Relaxed structures from a DFT study of an O vacancy near the interface of orthorhombic Hf0.5Zr0.5O2(100) on amorphous SiO2

They can include metastable forms and reference structures, such as a clean host or a free molecule. Learned potentials proposed many of the starting structures, and made any amorphous part.

A periodic cell (Hf50O347Si74Zr50, charge +1, net moment 1 μB), relaxed in HSE06:
521
Lattice="11.3553 11.343 0 -11.2586 11.343 0 0 0 25.8547" pbc="T T T"
O 0.702 1.175 0.039
O -1.547 19.297 0.01
O 2.955 6.059 0.073
O -1.566 7.941 0.103
O 2.964 17.268 0.118
O -0.097 21.591 0.072
O -6.288 7.562 0.16
O 5.022 7.663 0.228
O -3.999 8.855 0.187
O -0.021 10.116 0.194
O -4.527 12.377 0.239
O 6.832 12.427 0.199
O 9.413 13.256 0.248
O 0.425 6.757 0.253
O 7.324 8.866 0.252
O -8.848 10.75 0.317
O -1.943 13.208 0.304
O 0.43 18.112 0.31
O 2.517 10.911 0.378
O -6.323 15.546 0.389
O 4.982 15.453 0.366
Hf 1.212 4.942 0.808
Hf -7.752 9.068 0.837
Hf 1.163 16.285 0.946
Zr -2.15 4.157 0.963
Hf 3.617 9.264 0.982
Zr 2.455 13.122 0.953
Zr -2.13 15.459 0.95
Zr 0.011 19.91 1.229
Zr 4.607 5.873 1.326
Zr -4.536 10.611 1.332
Zr 6.807 10.687 1.282
Zr -8.805 12.79 1.322
Hf -5.309 14.196 1.317
Zr 4.709 17.114 1.303
Hf -3.111 7.394 1.383
Zr 0.015 8.421 1.383
Hf -0.805 11.879 1.444
Hf 10.437 11.927 1.427
Hf 5.977 14.114 1.356
Hf -3.044 18.725 1.389
O -2.585 10.8 1.795
O 8.762 10.759 1.767
O 4.288 12.981 1.79
O -0.298 3.859 1.887
O -4.726 6.206 1.876
O 1.942 8.556 1.878
O -0.354 15.099 1.866
O -4.676 17.56 1.875
O 1.919 19.871 1.872
O 5.261 10.079 2.375
O -3.598 14.707 2.414
O 2.046 14.73 2.443
O 7.707 14.694 2.437
O 0.725 1.082 2.517
O 2.112 3.166 2.504
O 2.944 5.53 2.518
O -6.111 10.191 2.466
O 0.935 12.427 2.466
O -2.429 5.62 2.587
O 4.182 7.822 2.646
O -7.153 7.908 2.59
O -1.568 7.978 2.624
O 3.191 16.929 2.611
O -2.38 16.956 2.59
O -1.397 19.273 2.56
O -0.262 21.549 2.708
O -0.329 10.21 2.754
O 6.511 12.36 2.753
O -4.941 12.524 2.756
O 0.585 6.567 2.916
O 7.46 8.725 2.938
O -3.941 8.807 2.854
O -8.367 11.394 2.889
O 0.737 17.582 2.931
O 5.306 15.445 2.961
O -6.026 15.489 2.951
O -1.578 1.716 3.065
O 2.99 10.836 3.09
O -1.491 12.994 3.096
Zr 0.204 2.878 3.625
Zr 2.402 7.381 3.614
Zr 4.614 11.881 3.629
Zr 0.284 14.193 3.618
Zr 2.459 18.682 3.6
Zr -4.262 5.129 3.652
Zr 9.228 9.698 3.73
Zr -4.213 16.498 3.654
Zr -2.095 9.735 3.751
Zr -6.592 11.914 3.803
Hf -5.697 8.609 3.948
Hf 3.405 4.109 3.995
Hf 5.636 8.611 3.957
Hf -10.107 10.938 4.011
Hf 1.232 10.91 4.01
Hf -3.319 13.188 4.015
Hf 7.968 13.182 4.027
Hf 3.453 15.441 4.008
Hf -0.968 17.655 4.019
Hf -1.06 6.367 4.05
O -0.95 4.313 4.532
O -5.485 6.569 4.455
O 5.843 6.572 4.482
O 1.277 8.857 4.534
O 8.12 11.139 4.541
O -3.286 11.15 4.503
O 3.571 13.38 4.487
O -0.912 15.612 4.527
O 1.369 20.217 4.492
O -7.628 13.454 4.565
O 0.511 1.31 5.048
O 5.072 10.368 5.02
O 0.544 12.653 5.043
O -3.982 14.919 5.034
O 2.756 5.852 5.064
O -1.754 8.131 5.088
O -6.257 10.345 5.06
O 7.336 14.927 5.059
O 2.801 17.181 5.091
O -1.678 19.456 5.05
O 1.665 3.583 5.222
O -2.867 5.855 5.229
O -7.372 8.102 5.243
O 1.72 14.918 5.227
O -2.791 17.187 5.224
O 3.947 8.117 5.257
O -0.632 10.409 5.294
O -0.524 21.752 5.273
O -5.078 12.643 5.382
O 6.243 12.66 5.355
O -4.324 8.854 5.623
O 6.988 8.855 5.64
O -8.76 11.153 5.635
O 0.183 6.578 5.719
O 2.469 11.137 5.74
O -2.102 13.393 5.738
O 9.24 13.414 5.737
O 4.739 15.641 5.694
O -6.563 15.674 5.704
O 0.256 17.922 5.694
Zr -2.209 4.113 6.306
Zr 4.569 6.378 6.28
Zr 0.068 8.67 6.288
Zr -4.446 10.896 6.329
Zr 6.85 10.91 6.289
Zr -8.952 13.197 6.297
Zr 2.353 13.177 6.296
Zr -2.162 15.444 6.303
Zr 4.616 17.707 6.271
Zr 0.12 19.997 6.268
Hf -3.201 7.461 6.608
Hf -7.677 9.7 6.628
Hf 3.64 9.712 6.614
Hf -0.897 12.017 6.625
Hf 10.398 12.01 6.63
Hf 1.403 16.504 6.649
Hf -3.147 18.796 6.594
Hf 1.345 5.174 6.65
Hf -5.435 14.267 6.668
Hf 5.894 14.251 6.668
O -4.896 6.283 7.112
O 1.914 8.608 7.143
O -4.841 17.63 7.115
O 1.958 19.952 7.129
O -0.371 4.024 7.174
O -2.632 10.88 7.18
O 8.673 10.879 7.181
O -7.142 13.141 7.225
O 4.173 13.136 7.203
O -0.326 15.366 7.167
O 0.83 1.158 7.591
O 5.399 10.268 7.644
O 0.869 12.517 7.601
O -1.367 19.329 7.629
O 3.123 5.708 7.662
O -1.421 7.992 7.653
O -5.918 10.264 7.658
O -3.657 14.812 7.702
O 7.668 14.81 7.713
O 3.181 17.041 7.667
O -2.544 5.726 7.842
O -0.281 10.258 7.834
O -2.495 17.063 7.839
O -0.234 21.591 7.827
O 1.978 3.433 7.935
O -7.05 8.013 7.861
O 4.262 8.019 7.867
O 2.026 14.778 7.936
O -4.751 12.532 7.998
O 6.562 12.539 7.987
O 0.75 6.304 8.336
O -3.803 8.634 8.299
O 7.515 8.612 8.306
O -8.253 10.863 8.348
O 0.8 17.65 8.325
O -1.535 1.797 8.412
O 3.07 10.858 8.377
O -1.497 13.15 8.411
O 5.287 15.349 8.411
O -6.029 15.354 8.414
Zr -4.372 5.248 8.916
Zr 2.497 7.462 8.881
Zr -2.082 9.768 8.896
Zr 9.217 9.765 8.887
Zr -4.324 16.597 8.914
Zr 2.543 18.796 8.88
Zr 0.177 2.917 8.956
Zr -6.522 12.014 8.976
Zr 4.79 12.011 8.966
Zr 0.226 14.258 8.954
Hf -1.099 6.449 9.185
Hf -10.094 10.853 9.15
Hf 1.223 10.85 9.153
Hf -1.052 17.788 9.177
Hf -5.613 8.735 9.296
Hf 5.699 8.735 9.287
Hf 3.418 4.062 9.363
Hf -3.335 13.3 9.355
Hf 7.976 13.298 9.356
Hf 3.471 15.401 9.354
O 1.266 20.143 9.646
O -5.596 6.648 9.683
O 5.703 6.645 9.682
O 1.208 8.797 9.653
O -0.987 4.386 9.829
O -0.943 15.731 9.823
O -3.002 11.313 9.973
O 8.306 11.311 9.969
O -7.723 13.344 10.008
O 3.588 13.342 9.999
O 0.636 1.249 10.103
O 0.69 12.591 10.098
O 2.733 5.855 10.247
O -1.709 8.189 10.229
O 5.175 10.499 10.238
O 2.785 17.195 10.243
O -1.653 19.527 10.22
O -6.153 10.496 10.25
O -2.891 6 10.398
O -0.592 10.41 10.366
O -3.956 15.08 10.399
O 7.356 15.079 10.404
O -2.845 17.346 10.396
O -0.543 21.75 10.362
O -7.413 8.225 10.542
O 3.893 8.233 10.546
O 1.606 3.572 10.634
O -5.066 12.825 10.639
O 6.249 12.827 10.634
O 1.657 14.915 10.624
O -4.282 8.991 10.929
O 7.033 8.992 10.927
O 0.008 6.585 11.01
O -6.595 15.681 11.048
O 4.719 15.68 11.041
O 0.063 17.929 10.998
O -2.141 2.242 11.136
O -9.041 10.876 11.113
O 2.262 10.872 11.119
O -2.1 13.587 11.138
Zr 4.453 6.439 11.447
Zr 0.127 8.697 11.448
Zr 4.506 17.773 11.446
Zr 0.178 20.037 11.439
Zr -2.263 4.305 11.496
Zr -9.09 12.919 11.526
Zr 2.222 12.918 11.517
Zr -2.221 15.651 11.491
Zr -4.576 10.994 11.69
Zr 6.74 10.992 11.683
Hf -1.285 11.783 11.669
Hf 10.032 11.783 11.669
Hf -3.075 7.587 11.832
Hf 1.276 16.637 11.849
Hf -3.024 18.934 11.831
Hf 1.223 5.295 11.862
O 6.383 6.422 12.146
Hf -5.362 14.417 12.118
Hf 5.954 14.417 12.114
O -4.922 6.404 12.15
O 1.815 8.27 12.285
Hf -7.958 9.53 12.31
Hf 3.343 9.534 12.325
O 1.868 19.611 12.275
O -0.445 4.013 12.531
O -0.394 15.363 12.505
O 0.266 1.512 12.606
O -2.864 11.16 12.596
O 8.454 11.156 12.591
O 0.315 12.853 12.587
O 2.999 5.849 12.829
O 3.052 17.182 12.822
O -1.415 8.209 12.874
O -0.357 10.358 12.942
O -1.361 19.554 12.873
O -0.292 21.698 12.939
O -2.525 5.836 12.983
O 3.508 12.345 12.964
O -7.805 12.351 12.974
O -2.482 17.18 12.984
O -6.145 10.419 13.079
O 5.167 10.417 13.073
O -5.194 12.638 13.142
O 6.121 12.637 13.135
O -6.686 7.765 13.174
O 4.616 7.775 13.177
O -3.812 15.191 13.217
O 7.507 15.184 13.22
O 1.89 3.293 13.289
O 1.938 14.632 13.268
Si 0.277 2.891 13.429
Si 0.323 14.236 13.399
O -4.021 8.32 13.514
O 7.29 8.328 13.516
Si -5.196 7.266 13.565
Si 6.109 7.281 13.563
O -6.734 14.785 13.575
O 4.572 14.78 13.562
O 0.802 5.873 13.78
Si -6.482 11.868 13.789
Si 4.833 11.867 13.78
O 0.852 17.212 13.768
Si -0.977 9.3 14.018
Si -0.91 20.642 14.016
Si -3.481 5.182 14.143
Si -3.448 16.532 14.139
O -8.592 9.875 14.175
O 2.705 9.882 14.186
Si 2.277 6.151 14.327
Si 2.328 17.481 14.318
Si 3.164 3.529 14.399
Si 3.21 14.861 14.382
O -4.8 6.055 14.611
O -4.767 17.407 14.604
O 0.304 8.751 14.814
O -0.24 14.022 14.845
O 0.369 20.084 14.808
O -0.262 2.672 14.885
O -2.118 9.592 15.123
O 9.226 9.604 15.135
O 2.899 4.916 15.173
O 2.526 7.468 15.2
Si 1.869 8.956 15.194
O 2.941 16.242 15.164
O 2.589 18.797 15.188
Si 1.935 20.284 15.182
O -6.518 12.006 15.414
O 4.795 12.002 15.404
O -2.59 4.984 15.47
O -8.379 13.725 15.505
O 2.917 13.702 15.473
O -2.574 16.337 15.476
O -10.882 11.64 16.023
O 0.409 11.631 15.96
Si -0.235 1.77 16.226
Si -0.183 13.109 16.175
O -1.778 7.342 16.447
Si -7.153 13.161 16.392
Si 4.142 13.155 16.371
O 5.119 14.453 16.541
O -1.72 18.687 16.452
Si -2.098 8.928 16.616
O -1.724 12.924 16.602
O 9.571 12.922 16.634
O -6.158 14.441 16.578
Si -2.012 20.278 16.626
Si -1.887 5.757 16.724
O 1.772 9.571 16.71
Si -1.841 17.101 16.716
O 1.851 20.892 16.699
O -0.441 16.349 17.024
O -0.493 5.013 17.089
Si 0.523 10.506 17.148
Si 0.62 21.829 17.175
O 0.554 2.638 17.334
O 0.632 13.984 17.259
O -3.522 9.115 17.415
O 7.822 9.134 17.414
O -0.87 9.679 17.373
O -3.732 14.334 17.417
O 7.542 14.365 17.385
O -0.779 21.011 17.403
Si -5.195 14.843 17.811
Si 6.075 14.879 17.771
O -7.593 12.717 17.895
O 3.703 12.714 17.874
Si -2.483 13.472 17.91
Si 8.771 13.492 17.912
O -2.701 5.541 18.08
Si -0.125 15.152 18.082
O 6.119 16.462 18.136
O -2.617 16.87 18.096
Si -0.205 3.811 18.154
O -5.151 16.421 18.189
O -10.415 11.29 18.546
O 0.747 11.377 18.503
O -1.554 3.097 18.736
O -1.446 14.428 18.712
O -2.988 12.21 18.756
O 8.203 12.249 18.754
Si -4.24 8.867 18.873
Si 7.158 8.882 18.894
Si -3.99 5.772 18.981
Si -3.902 17.101 19.008
O -5.86 8.973 19.133
O -5.682 13.99 19.095
O 5.571 14.056 19.065
O 5.562 9.09 19.212
O -3.987 7.34 19.288
O 7.334 7.333 19.261
O 0.791 15.674 19.274
O 0.694 4.3 19.377
Si -7.001 13.104 19.375
Si 4.262 13.157 19.351
O 1.35 18.239 19.684
O 1.544 6.768 19.756
O 0.779 9.271 19.823
O -3.579 9.918 19.902
O 7.958 9.866 19.897
Si 0.354 10.808 19.968
Si -2.739 11.282 20.044
Si 8.573 11.347 20.036
Si 0.43 22.283 20.039
O -6.598 11.751 20.133
O -1.209 10.905 20.236
O 10.151 11.293 20.217
O 4.693 11.846 20.164
O 0.628 20.702 20.155
Si 1.244 16.763 20.34
O -3.865 4.996 20.381
O -8.198 8.692 20.439
O 3.302 13.977 20.385
O -3.759 16.361 20.43
Si 1.215 5.347 20.461
Si 1.682 8.174 20.54
O 3.215 8.682 20.502
O -7.902 13.894 20.478
Si -6.588 8.709 20.577
Si 4.818 8.792 20.642
Si 1.625 19.546 20.599
O 2.704 16.429 20.915
O 2.555 4.864 21.187
O 1.069 11.587 21.174
O -10.135 11.754 21.177
O -6.164 15.686 21.23
O -6.1 7.345 21.307
O 5.37 7.443 21.348
O -3.164 12.139 21.324
O 7.997 12.079 21.329
O 5.126 15.605 21.285
Si 3.592 15.203 21.437
Si 3.641 3.759 21.555
O 0.23 16.824 21.611
O 0.143 5.593 21.652
O -6.137 9.826 21.663
O 5.178 9.942 21.729
Si -6.521 11.379 21.71
Si 4.737 11.484 21.746
Si -4.643 15.898 21.697
Si 6.653 15.883 21.675
O 1.012 8.022 22.017
O 1.171 19.205 22.122
O -4.016 14.519 22.238
O 7.341 14.538 22.213
O 3.314 11.652 22.436
Si -3.977 12.928 22.434
Si 7.286 12.953 22.441
O -7.904 11.537 22.489
O -5.463 12.307 22.497
Si 1.734 11.846 22.609
Si -9.462 11.877 22.625
O 5.763 12.434 22.556
O -4.737 5.708 22.8
Si 0.445 6.707 22.797
Si -5.797 6.929 22.842
O -4.685 17.044 22.845
Si 0.515 17.882 22.807
Si 5.583 6.984 22.883
O 3.317 14.954 23.017
O -7.634 14.763 23.147
O 1.408 13.33 23.177
O 1.611 1.975 23.313
O 4.173 6.684 23.592
O 4.191 17.876 23.595
O -0.887 6.828 23.699
O -5.117 8.15 23.693
O -10.107 10.834 23.702
O 1.223 10.788 23.736
O -0.824 18.066 23.683
O 1.665 6.326 23.768
O 6.291 8.165 23.759
O -3.192 12.681 23.832
O 8.127 12.721 23.808
O 1.676 17.393 23.812
Si 2.496 14.111 24.13
Si 2.668 2.76 24.301
Si 2.905 6.981 24.576
Si 2.912 18.109 24.57
O 3.349 13.056 24.985
O 2.754 19.655 25.028
O 2.789 8.507 25.087
Si -5.366 8.62 25.193
Si 5.962 8.672 25.234
O 1.852 3.728 25.306
Si -1.085 6.444 25.274
Si 1.155 10.972 25.325
Si -10.186 11.05 25.282
Si -3.331 13.188 25.328
Si 8.007 13.268 25.293
Si -1.037 17.765 25.277
O -7.847 13.152 25.394
O -0.637 4.8 25.511
O 1.861 14.849 25.496
O -0.561 16.126 25.537
O -6.09 10.015 25.623
O 5.295 10.107 25.594
O -3.82 14.704 25.654
O 7.532 14.764 25.665
O -2.661 5.902 25.821
O 0.623 12.448 25.8
O -2.598 17.221 25.827
